Relaxed structures: VZr on amorphous Al2O3

The learned potential PET-MAD made the oxide and the electrode by melting and quenching. DFT then relaxed the atoms toward forces of 0.1 eV/Å.

A periodic stack of oxide and electrode (Al58O87V33Zr33), relaxed in r2SCAN:
211
Lattice="10.5 0 0 0 10.5 0 0 0 28.0329" pbc="T T T"
O 8.562 2.289 0.1
O 0.655 6.469 0.242
Al 1.388 2.812 0.274
O 4.145 10.02 0.3
O 6.252 6.496 0.4
O 8.643 8.148 0.443
Al 8.118 9.938 0.383
O 3.13 2.328 0.549
O 8.851 5.611 0.458
Al 4.487 1.143 0.666
O 0.009 3.768 0.932
O 1.548 9.177 0.965
Al 4.932 5.531 1.079
O 0.756 1.261 1.264
O 3.303 6.13 1.358
Al 7.262 7.54 1.381
O 6.662 9.14 1.481
Al 10.288 5.378 1.582
O 8.263 0.415 1.897
Al 8.805 2.109 1.85
O 5.485 1.121 2.139
O 7.489 3.205 2.486
O 5.563 4.89 2.569
Al 1.762 9.251 2.676
O 0.942 5.985 2.806
Al 6.664 10.315 2.774
Al 0.76 1.073 3.023
Al 2.627 6.282 2.956
O 7.259 6.826 3.029
Al 7.46 4.929 3.087
Al 6.127 2.317 3.248
O 9.945 2.27 3.237
O 9.229 5.212 3.185
O 2.452 0.276 3.261
O 0.159 9.827 3.339
O 2.542 7.936 3.627
O 3.16 5 4.023
O 6.983 1.028 4.134
O 5.998 9.114 4.178
Al 4.971 4.743 4.284
Al 10.43 5.936 4.266
O 4.953 2.957 4.384
Al 6.534 7.435 4.54
O 6.934 4.61 4.768
O 1.222 1.79 4.865
Al 10.339 2.874 4.858
Al 2.411 0.53 5.028
O 5.132 6.421 4.964
Al 10.332 9.278 4.982
O 0.187 7.508 5.055
O 0.598 4.51 5.204
Al 2.202 8.025 5.463
O 4.065 0.732 5.588
Al 2.374 4.746 5.629
Al 5.139 9.799 5.63
Al 7.7 1.007 5.732
O 1.484 9.638 5.676
O 8.888 10.005 5.676
O 8.854 2.542 5.759
Al 4.674 2.374 6.141
Al 7.531 3.71 6.145
O 3.962 8.54 6.072
O 2.577 6.434 6.207
O 7.369 7.467 6.166
O 3.763 3.953 6.4
O 6.476 2.304 6.502
Al 4.323 6.853 6.502
O 6.568 10.248 6.609
Al 7.867 9.029 6.893
O 7.67 4.706 7.544
O 5.233 6.12 7.79
Al 7.126 6.391 7.916
O 8.98 9.207 8.247
V 5.977 1.438 8.661
Zr 4.185 4.021 8.681
V 3.403 1.247 9.21
Zr 9.509 0.471 9.354
Zr 7.616 3.455 9.417
Zr 0.957 5.539 9.518
V 10.134 8.127 9.54
V 7.552 8.857 9.748
V 2.222 7.933 9.817
Zr 5.083 6.872 9.941
Zr 4.712 9.843 10.217
Zr 1.799 2.817 10.275
V 5.083 2.22 10.713
V 1.523 9.703 10.786
Zr 8.146 6.471 10.933
V 7.271 0.713 11.064
V 5.94 4.49 11.226
V 3.219 5.409 11.361
V 9.323 9.176 11.495
Zr 9.557 4.08 11.702
V 6.604 8.666 11.943
V 2.796 0.798 11.969
Zr 10.34 1.285 12.111
Zr 0.775 6.914 12.112
Zr 3.503 8.232 12.601
V 5.41 5.943 12.795
V 1.426 3.833 12.9
Zr 7.225 2.624 13.17
Zr 4.03 3.147 13.174
Zr 5.137 0.306 13.363
V 0.719 9.612 13.56
V 2.904 5.685 13.85
Zr 9.02 7.579 13.79
V 6.144 8.197 14.09
Zr 8.1 10.343 14.111
V 10.347 4.936 14.237
V 2.047 1.086 14.336
Zr 7.488 5.198 14.425
Zr 9.962 2.218 14.974
V 4.935 6.777 15.288
V 5.032 4.29 15.455
Zr 1.127 6.965 15.611
Zr 3.324 9.201 15.561
V 4.026 1.537 15.836
Zr 2.001 3.771 15.84
V 0.044 9.612 15.764
V 6.029 1.951 15.932
V 6.08 9.934 16.25
Zr 7.888 7.796 16.458
V 7.867 3.277 16.557
V 9.497 4.986 16.601
V 3.51 5.884 16.748
V 8.158 0.622 16.89
Zr 1.728 1.097 17.113
V 6.426 5.151 17.239
V 10.005 9.94 17.815
Zr 4.295 3.516 18.068
Zr 2.062 8.419 18.103
Zr 5.138 7.602 18.205
Zr 4.566 0.161 18.333
Zr 9.893 2.507 18.409
Zr 1.207 5.229 18.567
Zr 9.832 7.334 18.637
V 8.581 4.731 18.654
Zr 6.907 2.016 19.113
Zr 7.392 9.407 19.064
Al 6.165 5.372 19.981
O 5.4 6.998 20.207
O 1.835 5.687 20.554
O 9.486 7.337 20.742
O 4.74 4.422 20.931
O 6.131 1.968 21.075
O 7.608 5.479 21.176
O 7.09 8.735 21.201
Al 0.456 6.553 21.359
Al 8.948 4.167 21.473
Al 3.278 5.295 21.466
Al 6.519 0.099 21.56
Al 5.266 7.933 21.736
Al 7.981 7.219 21.828
Al 5.331 3.158 22.048
O 3.724 6.881 22.165
O 4.899 9.697 22.2
O 10.344 5.101 22.285
O 1.102 7.576 22.65
O 8.581 3.127 22.794
O 2.626 4.257 22.819
O 6.31 7.031 22.934
O 7.308 0.56 23.018
O 4.324 2.003 23.035
O 8.851 7.291 23.416
Al 4.152 0.176 23.456
O 5.68 4.016 23.578
Al 0.981 4.634 23.563
Al 2.625 7.053 23.568
Al 8.123 1.841 23.82
O 2.482 0.682 23.942
Al 2.751 2.605 23.919
Al 5.648 5.747 23.98
Al 10.48 7.433 24.186
O 1.067 3.035 24.285
O 1.268 6.124 24.525
O 3.005 8.595 24.479
O 4.078 6.28 24.637
Al 5.332 2.332 24.697
O 0.189 9.197 24.69
O 5.129 0.458 24.9
O 9.456 1.218 24.907
Al 7.884 7.447 24.906
Al 1.813 9.86 24.901
O 7.005 2.243 25.229
O 7.805 9.212 25.205
O 3.785 2.938 25.388
O 6.746 6.134 25.39
Al 9.34 10.054 25.535
Al 10.491 2.53 25.588
Al 4.05 7.68 25.669
O 9.422 7.158 25.846
Al 6.26 9.949 25.848
O 9.789 3.984 26.11
O 5.46 8.462 26.097
O 1.916 9.969 26.637
O 0.893 1.812 26.899
Al 6.376 5.441 26.973
Al 7.049 2.177 27.08
O 3.024 7.431 27.09
O 7.065 0.284 27.194
Al 3.821 3.322 27.165
O 7.258 4.018 27.168
O 9.656 10.134 27.296
O 2.235 4.278 27.429
O 5.298 2.194 27.473
O 4.739 4.859 27.469
Al 9.004 3.977 27.635
Al 9.622 6.988 27.569
Al 0.743 0.213 27.835
Al 2.277 5.979 27.83
Al 2.86 9.067 27.833

A periodic stack of oxide and electrode (Al58O87V33Zr33), relaxed in r2SCAN:
211
Lattice="10.5 0 0 0 10.5 0 0 0 27.0967" pbc="T T T"
O 10.208 0.738 0.122
O 2.678 1.531 0.407
O 7.414 2.226 0.363
O 7.064 7.325 0.634
O 2.477 9.6 0.648
Al 2.435 7.735 0.801
Al 8.546 0.951 0.933
Al 0.604 9.733 0.955
Al 7.225 3.906 1.25
O 4.333 7.862 1.16
O 5.404 3.357 1.282
O 0.624 2.878 1.364
Al 1.735 4.343 1.404
O 2.596 6.063 1.513
O 0.807 8.033 1.673
Al 2.734 0.535 1.826
O 0.186 5.113 2.047
O 6.927 5.295 2.432
Al 7.383 6.98 2.378
O 1.141 0.163 2.509
O 8.932 0.383 2.516
O 8.297 3.322 2.525
Al 10.024 3.537 2.574
Al 0.214 6.737 2.693
Al 4.463 3.014 2.763
O 2.966 3.981 2.798
O 3.941 1.268 2.946
Al 4.661 8.061 2.884
O 8.999 7.051 3.124
Al 2.964 5.699 3.199
O 6.384 8.238 3.195
Al 10.292 0.668 3.564
O 4.392 6.502 3.791
O 10.462 2.435 3.908
O 1.518 6.418 3.898
O 3.805 9.246 3.882
Al 7.389 4.168 3.986
O 5.582 3.451 4.121
O 9.272 4.777 4.568
Al 4.119 0.61 4.656
O 6.003 0.222 4.885
Al 8.694 6.488 4.901
Al 6.553 8.997 4.856
O 7.023 5.768 4.988
O 7.948 2.76 5.144
O 10.246 10.326 5.141
O 3.408 2.353 5.321
Al 9.67 3.206 5.312
O 8.075 8.29 5.314
Al 5.37 6.263 5.355
Al 3.562 8.621 5.612
Al 1.333 6.283 5.678
O 10.226 7.095 5.683
Al 7.052 1.413 5.813
Al 4.839 3.333 5.809
O 5.303 8.033 5.778
Al 9.683 8.795 5.807
O 1.531 4.592 6.021
O 3.417 10.311 6.123
O 2.601 7.349 6.202
Al 1.922 2.93 6.312
O 4.592 5.01 6.303
O 0.168 2.324 6.499
O 5.81 2.224 6.778
O 8.143 0.559 6.86
Al 9.994 0.658 7.094
O 9.834 9.223 7.471
O 2.597 2.263 7.815
Al 3.085 0.366 7.866
Zr 3.881 5.707 8.393
V 8.175 9.646 8.635
Zr 6.261 1.353 8.794
Zr 5.211 8.394 8.796
Zr 0.703 9.262 9.123
Zr 1.02 1.828 9.343
V 3.68 3.12 9.386
Zr 7.829 6.958 9.822
V 8.951 0.712 10.087
Zr 1.215 5.046 10.154
V 5.807 5.039 10.246
Zr 3.846 0.052 10.502
Zr 8.283 3.391 10.475
V 6.694 9.6 10.648
Zr 2.862 7.629 10.926
V 9.037 9.135 11.064
V 2.733 2.75 11.232
V 5.464 7.475 11.337
V 4.09 4.898 11.471
Zr 5.626 2.31 11.704
Zr 0.996 10.408 11.872
V 0.443 7.648 12.003
Zr 9.32 5.517 12.211
Zr 0.118 2.716 12.454
Zr 8.064 0.624 12.737
V 6.557 5.029 12.658
Zr 1.982 5.254 13.064
Zr 5.08 9.816 13.226
Zr 7.669 7.971 13.27
V 7.997 3.337 13.525
Zr 2.946 1.635 13.623
Zr 2.341 8.379 13.943
V 4.521 3.906 13.96
V 10.124 9.315 14.034
Zr 4.798 6.706 14.122
V 6.142 1.871 14.537
V 10.372 6.906 14.485
V 10.337 4.231 14.858
V 8.083 5.754 14.917
V 7.03 10.008 15.313
Zr 9.346 1.437 15.357
V 6.192 4.414 15.629
V 1.908 5.702 15.697
Zr 1.722 0.142 15.922
V 4.227 2.357 16.081
V 2.074 3.021 16.084
Zr 4.51 9.98 16.294
V 6.125 7.238 16.378
Zr 8.837 8.673 16.363
V 8.214 3.757 16.565
V 4.158 4.894 16.642
V 1.002 7.955 16.574
V 3.583 7.398 16.693
V 9.938 5.927 16.839
V 6.458 1.474 16.934
V 10.498 3.334 17.18
V 7.381 6.153 17.629
V 8.153 1.584 18.168
Zr 1.842 5.65 18.231
Zr 0.134 0.664 18.278
Zr 3.242 1.478 18.533
Al 2.516 9.026 18.45
Zr 5.967 3.579 18.622
Zr 6.553 9.165 18.588
Zr 4.955 6.442 18.981
Zr 9.881 7.831 19.02
Zr 9.026 4.736 19.244
O 2.199 10.237 19.801
O 4.905 2.019 20.093
O 7.965 8.579 20.14
O 7.696 0.819 20.189
O 2.345 2.445 20.429
O 4.969 4.535 20.529
O 10.239 0.859 20.608
Al 9.006 2.262 20.623
O 5.463 9.727 20.594
Al 8.863 10.011 20.692
Al 6.02 0.877 20.834
Al 7.86 6.879 20.827
Al 3.877 3.154 21.044
O 10.088 3.803 21.034
Al 1.047 10.24 21.083
O 5.847 6.996 21.193
O 10.421 8.84 21.228
Al 1.261 3.413 21.418
O 7.605 5.035 21.652
O 2.61 4.536 21.785
Al 5.896 5.313 21.772
Al 5.119 8.519 21.778
O 8.636 2.379 22.431
O 8.587 10.048 22.443
O 6.311 1.268 22.503
O 8.326 7.355 22.577
Al 8.706 4.141 22.73
O 3.592 8.598 22.744
O 4.255 2.868 22.836
O 1.42 10.42 22.818
Al 9.589 8.588 22.922
O 1.082 2.696 23.092
Al 3.578 4.449 23.239
O 5.959 8.745 23.335
Al 8.007 0.962 23.364
O 5.154 5.284 23.393
Al 2.084 8.953 23.591
O 10.021 4.818 23.743
Al 0.744 1.168 23.91
Al 5.372 1.841 23.915
O 0.606 8.015 23.872
Al 7.335 7.866 23.957
Al 0.918 3.962 24.32
O 7.697 4.218 24.317
Al 4.528 9.276 24.315
O 4.313 0.555 24.501
O 9.626 0.735 24.457
O 2.459 4.848 24.506
O 8.666 8.744 24.695
O 6.898 0.928 24.808
Al 6.092 4.895 24.939
O 2.889 9.246 25.126
O 6.921 6.607 25.155
O 5.414 3.198 25.347
O 1.707 1.296 25.352
Al 9.121 4.477 25.415
Al 0.42 7.473 25.596
O 0.001 3.361 25.74
O 5.522 8.835 25.829
Al 9.342 10.069 25.8
O 9.665 6.257 25.951
Al 3.172 0.418 26.055
Al 6.387 10.376 26.134
Al 2.972 5.426 26.15
O 4.716 5.878 26.162
O 1.987 6.936 26.297
Al 8.04 6.509 26.533
O 0.048 8.935 26.485
Al 1.08 2.242 26.847
O 5.052 0.725 26.935
Al 5.671 2.361 26.927
O 2.293 4.026 26.898
O 7.866 4.766 26.872
Al 5.414 7.399 26.876
O 7.923 10.141 26.948

A periodic stack of oxide and electrode (Al58O87V33Zr33), relaxed in r2SCAN:
211
Lattice="10.5 0 0 0 10.5 0 0 0 27.3378" pbc="T T T"
O 8.682 8.536 0.098
O 6.571 0.317 0.292
O 6.083 7.679 0.491
O 0.944 1.26 0.596
O 8.639 2.219 0.671
Al 6.783 6.107 0.698
Al 7.046 9.119 0.685
Al 9.727 7.299 0.797
Al 2.627 1.415 1.227
Al 3.696 6.318 1.175
O 5.217 5.233 1.267
Al 2.176 8.925 1.496
Al 10.155 2.032 1.615
O 8.303 6.533 1.716
O 0.716 7.857 1.667
Al 7.465 1.189 1.793
O 3.264 2.912 1.882
O 6.211 2.443 1.967
O 3.526 7.914 2.141
Al 4.951 3.59 2.187
O 2.454 5.467 2.199
O 7.326 9.82 2.329
O 2.407 0.004 2.353
O 0.51 3.248 2.597
O 9.118 1.256 2.851
Al 1.317 6.61 2.887
Al 2.395 3.716 3.239
O 10.319 5.904 3.373
Al 8.612 6.288 3.409
O 4.312 4.223 3.712
Al 10.254 4.125 4.023
Al 3.769 8.188 3.989
Al 7.164 9.28 3.986
Al 2.159 0.413 4.113
O 1.873 7.743 4.103
O 8.351 4.727 4.183
O 2.67 2.08 4.312
O 8.154 7.721 4.316
O 5.598 8.51 4.315
Al 9.411 1.101 4.638
O 1.488 4.459 4.615
O 0.539 0.206 4.811
O 3.329 9.766 4.804
O 7.708 0.28 4.859
O 9.801 2.822 5.181
Al 4.56 5.121 5.165
O 4.027 6.808 5.154
O 5.368 1.75 5.366
Al 3.788 2.239 5.704
O 6.154 5.68 5.684
Al 1.202 7.729 5.712
Al 7.655 4.705 5.834
Al 5.595 7.52 5.871
O 10.092 8.447 5.936
Al 6.845 1.358 6.101
Al 8.605 7.567 6.099
O 3.663 4.017 6.282
Al 1.901 4.563 6.346
O 1.361 6.234 6.532
O 9.386 0.874 6.594
O 7.425 3.084 6.564
Al 3.423 9.812 6.623
Al 0.212 10.074 6.58
O 8.706 5.899 6.673
O 7.094 8.224 6.662
O 1.85 8.977 6.813
O 3.191 1.038 6.886
Al 9.927 2.633 7.052
O 1.173 3.153 7.137
O 4.724 8.691 7.102
O 6.778 0.417 7.645
Al 6.362 9.158 8.047
Zr 1.468 6.622 8.635
Zr 1.89 1.358 8.651
Zr 8.931 0.468 8.761
Zr 7.22 3.393 8.799
Zr 9.029 5.631 8.938
V 1.169 9.462 8.947
V 1.145 3.999 9.013
Zr 3.934 4.399 9.004
Zr 4.044 7.832 9.392
Zr 5.665 1.095 9.741
V 10.043 2.906 9.916
V 9.977 8.507 9.962
V 6.13 5.786 10.324
V 3.179 10.208 10.743
Zr 6.326 8.735 10.924
V 0.325 0.456 11.058
V 8.285 2.044 11.142
V 1.641 8.308 11.243
Zr 2.626 2.607 11.338
V 5.646 3.517 11.263
V 3.829 5.518 11.347
Zr 0.903 5.658 11.324
V 8.492 10.082 11.429
V 8.028 4.552 11.474
Zr 8.686 7.094 11.913
V 4.593 0.409 12.268
V 6.638 1.092 12.657
Zr 4.011 7.997 12.743
Zr 10.365 3.587 12.893
V 10.246 8.958 12.903
V 2.065 10.101 12.963
Zr 6.06 5.854 13.341
V 7.729 3.3 13.505
Zr 9.605 0.8 13.828
Zr 2.755 4.779 13.947
Zr 4.998 3.025 14.014
Zr 1.294 7.21 13.99
Zr 7.132 9.014 14.098
Zr 2.009 2.012 14.408
Zr 8.988 5.853 14.626
Zr 4.414 0.255 15.043
V 7.198 1.505 15.273
V 1.353 9.655 15.319
V 9.621 8.574 15.453
V 9.503 2.946 15.624
V 6.949 4.197 15.787
Zr 3.72 7.975 15.917
V 0.847 4.499 16.195
V 4.643 5.404 16.215
V 6.439 6.792 16.191
V 1.115 1.094 16.62
V 0.474 6.783 16.577
V 5.659 2.207 16.826
Zr 3.286 3.181 16.953
Zr 9.077 0.387 17.096
Zr 6.253 9.767 17.169
V 8.996 4.836 17.291
V 7.833 2.757 17.752
Zr 8.432 7.529 17.842
Zr 3.331 0.004 18.048
V 5.154 7.679 18.081
Zr 0.764 8.79 18.095
Zr 0.268 2.782 18.397
Zr 2.738 6.232 18.437
Zr 6.257 4.999 18.535
V 0.004 5.851 18.813
O 8.971 1.656 19.042
Al 8.464 9.749 19.787
O 10.267 9.669 20.274
O 2.804 10.443 20.3
O 6.883 5.856 20.507
O 3.377 6.273 20.5
Al 8.21 2.052 20.582
O 6.996 3.359 20.643
Al 3.502 8.164 20.551
O 9.845 5.886 20.739
Al 10.063 7.753 20.708
O 5.39 8.673 20.721
O 4.998 1.33 20.836
O 1.326 1.913 20.804
Al 1.113 0.087 20.859
O 7.584 0.418 20.938
O 8.264 8.249 20.864
Al 3.219 1.661 21.019
Al 8.333 4.844 20.983
Al 6.689 7.479 21.11
O 3.788 3.472 21.208
Al 5.877 10.359 21.248
O 9.363 3.211 21.302
Al 5.483 2.946 21.419
Al 3.064 5.038 21.747
Al 0.528 3.104 21.838
O 1.291 4.688 22.048
O 0.326 7.561 22.412
O 3.179 8.202 22.372
O 1.025 10.177 22.561
O 8.563 5.479 22.727
Al 10.415 5.833 22.657
O 3.157 1.341 22.844
O 6.22 7.31 22.873
O 5.543 10.314 22.964
O 5.868 2.619 23.121
O 3.891 5.569 23.167
Al 4.394 7.197 23.326
Al 1.604 8.551 23.304
O 0.587 2.425 23.448
Al 1.685 0.856 23.725
Al 4.708 1.32 23.71
Al 7.394 6.295 23.795
O 0.17 5.27 24.442
Al 5.748 9.479 24.524
Al 5.748 3.614 24.626
O 6.472 5.127 24.618
O 1.846 7.337 24.741
O 2.196 9.785 24.681
O 4.518 8.188 24.837
O 4.159 2.887 24.852
Al 0.439 3.463 24.892
O 8.569 6.98 24.995
O 5.015 0.43 25.243
O 7.291 9.322 25.16
O 1.581 1.581 25.443
Al 8.802 8.727 25.634
O 10.209 9.736 25.635
O 9.375 3.617 25.716
Al 9.233 5.488 25.777
Al 2.948 8.333 25.754
O 1.828 4.118 25.94
Al 1.529 5.964 25.864
Al 2.888 2.684 25.975
O 6.472 2.71 26.085
Al 1.139 10.482 26.233
Al 5.49 1.304 26.677
Al 7.999 3.288 26.783
O 10.459 6.244 26.879
O 2.927 6.719 26.927
O 7.816 5.059 27.017
O 2.309 9.396 27.147
O 3.747 1.636 27.181

A periodic stack of oxide and electrode (Al58O87V33Zr33), relaxed in r2SCAN:
211
Lattice="10.5 0 0 0 10.5 0 0 0 26.941" pbc="T T T"
O 8.302 0.8 0.105
Al 4.837 5.58 0.229
O 5.268 3.826 0.354
O 5.899 6.905 0.372
O 6.95 9.1 0.609
O 3.828 8.854 0.663
O 4.562 1.157 0.809
O 3.129 5.814 0.767
Al 3.042 0.075 1.075
Al 0.801 2.535 1.056
Al 2.288 7.921 1.059
Al 6.863 3.68 1.22
O 0.696 6.722 1.313
Al 5.453 8.502 1.459
O 2.152 1.573 1.727
Al 8.361 1.056 1.812
O 1.438 3.973 1.782
O 1.719 9.55 1.856
O 6.899 2.075 2.03
O 9.894 1.992 2.071
O 6.805 4.928 2.334
Al 5.412 1.173 2.437
Al 2.086 5.587 2.4
O 5.154 9.948 2.61
Al 10.167 6.804 2.794
O 8.424 7.058 2.775
O 2.835 7.304 2.761
O 8.219 10.226 2.84
Al 2.668 2.934 2.851
O 5.871 7.694 3.085
O 3.272 4.568 3.296
O 4.211 2.086 3.394
Al 6.868 6.186 3.511
O 10.302 8.431 3.488
Al 8.568 8.705 3.488
Al 1.045 9.628 3.51
Al 10.338 1.987 3.771
O 0.727 5.844 3.81
O 1.405 2.717 4.123
Al 5.973 9.344 4.129
Al 3.405 7.872 4.367
O 0.213 0.393 4.47
O 6.168 0.719 4.507
O 8.942 2.233 4.707
O 5.583 5.311 4.773
O 2.146 9.093 4.777
Al 3.93 4.945 4.87
O 7.531 8.742 4.928
Al 4.784 1.95 5.074
O 7.784 6.067 5.156
O 4.688 8.811 5.25
O 2.987 6.394 5.31
Al 7.457 1.652 5.351
Al 1.201 6.104 5.536
O 6.206 2.884 5.746
O 3.563 3.372 5.735
Al 1.778 3.107 5.78
Al 6.776 4.719 5.995
Al 10.041 0.869 6.182
O 4.072 0.906 6.295
Al 7.595 7.48 6.265
O 1.107 4.602 6.412
O 0.646 7.498 6.439
Al 1.502 9.055 6.446
O 0.586 2.201 6.704
O 8.311 0.9 6.751
Al 4.529 9.74 6.852
O 8.061 4.016 7.02
O 0.231 10.051 7.148
O 2.924 9.092 7.493
Zr 4.218 2.424 7.921
Al 0.508 3.596 7.994
Zr 9.986 7.911 8.314
V 7.934 10.03 8.289
Zr 7.503 2.464 8.463
Zr 8.384 5.317 8.579
Zr 6.263 7.66 8.872
V 2.172 8.097 9.107
V 6.186 10.392 9.087
V 3.736 9.977 9.392
Zr 0.141 0.169 9.642
V 5.39 4.705 9.608
V 3.333 4.755 9.553
V 0.762 5.767 9.687
Zr 2.03 2.52 10.349
V 9.765 3.5 10.272
V 8.314 8.915 10.63
Zr 4.948 1.815 10.704
V 7.152 4.045 10.914
V 9.371 6.22 10.942
Zr 3.713 7.282 10.874
V 0.367 8.155 11.091
Zr 8.097 1.232 11.229
V 5.757 9.504 11.33
Zr 2.621 10.144 11.721
Zr 6.758 6.834 11.829
Zr 4.438 4.457 12.245
Zr 1.372 5.06 12.218
V 0.05 2.109 12.325
V 9.064 4.173 12.616
V 0.046 10.111 12.695
V 1.726 7.933 13.05
Zr 7.77 9.691 13.437
Zr 9.554 6.92 13.529
Zr 5.816 1.816 13.648
Zr 2.482 1.941 13.784
V 4.669 9.903 13.82
Zr 4.44 7.263 13.905
V 8.651 2.144 14.142
Zr 6.726 4.949 14.267
V 0.363 3.609 14.625
V 2.064 9.435 14.715
V 0.046 0.907 14.992
V 8.991 4.77 15.308
Zr 1.92 6.243 15.252
Zr 4.091 4.096 15.381
Zr 6.97 7.791 15.742
V 8.235 0.322 16.03
V 4.112 1.271 16.003
V 6.793 2.694 16.045
V 5.974 10.458 16.003
Zr 10.014 8.502 16.097
V 4.038 8.971 16.333
V 4.732 6.482 16.608
V 1.719 0.063 16.66
Zr 9.385 2.716 16.927
Zr 1.912 2.763 17.037
Zr 7.182 5.257 17.418
Zr 0.026 5.634 17.465
Zr 1.949 8.081 17.808
V 10.064 0.211 17.923
Zr 4.879 3.132 18.129
V 8.066 9.332 18.089
V 3.718 0.299 18.279
Zr 2.939 5.364 18.265
Zr 6.772 1.035 18.485
Zr 5.416 8.459 18.588
Al 9.924 7.79 19.244
O 9.43 6.029 19.327
O 10.4 0.668 19.803
O 8.532 8.651 20.007
Al 1.31 10.133 20.061
O 2.982 0.266 20.226
O 1.001 8.295 20.173
O 7.783 1.882 20.279
Al 3.733 1.933 20.501
O 5.16 3.328 20.584
O 5.781 8.089 20.644
Al 9.482 1.802 20.719
Al 9.472 5.043 20.782
O 10.272 3.383 20.976
Al 6.821 3.09 21.103
O 7.711 4.562 21.058
O 2.781 3.365 21.223
O 0.869 5.746 21.21
O 3.412 6.079 21.242
Al 7.329 8.662 21.285
Al 1.952 7.247 21.402
Al 4.224 4.52 21.601
O 3.322 8.467 21.646
Al 1.283 4.077 21.668
Al 4.703 7.294 21.831
O 1.323 10.386 21.947
O 5.644 5.648 22.12
Al 3.108 10.148 22.15
O 4.075 1.188 22.25
O 9.311 1.085 22.377
O 9.226 5.759 22.373
Al 7.46 5.767 22.518
O 7.474 7.538 22.622
O 6.967 9.892 22.582
O 6.584 2.294 22.714
Al 0.307 0.574 23.145
Al 7.662 0.921 23.068
O 1.281 7.482 23.165
O 4.421 3.973 23.336
Al 0.171 6.076 23.261
Al 4.894 2.287 23.378
O 1.099 4.501 23.391
O 5.085 7.435 23.666
Al 6.558 8.52 23.913
Al 5.215 5.569 24.019
O 3.047 9.668 23.976
O 1.072 1.923 24.055
O 7.026 5.329 24.332
Al 1.615 8.621 24.512
O 0.455 10.032 24.612
O 7.934 0.948 24.778
Al 0.553 3.545 24.776
O 9.29 3.499 24.755
O 9.834 6.215 24.791
O 4.667 1.655 25.008
O 5.727 9.775 25.106
Al 4.112 10.406 25.184
O 7.774 8.464 25.275
Al 8.477 5.023 25.426
Al 1.208 0.908 25.514
O 4.172 5.471 25.489
Al 8.695 2.182 25.907
Al 7.32 10.114 26.029
O 0.925 4.865 26.058
O 1.456 7.784 26.117
O 2.642 0.265 26.25
O 2.746 3.113 26.276
Al 2.64 4.843 26.262
O 0.151 2.033 26.415
Al 0.096 6.49 26.418
Al 4.323 2.466 26.576
O 7.943 3.62 26.748
Al 7.486 7.546 26.804
O 8.741 6.299 26.869
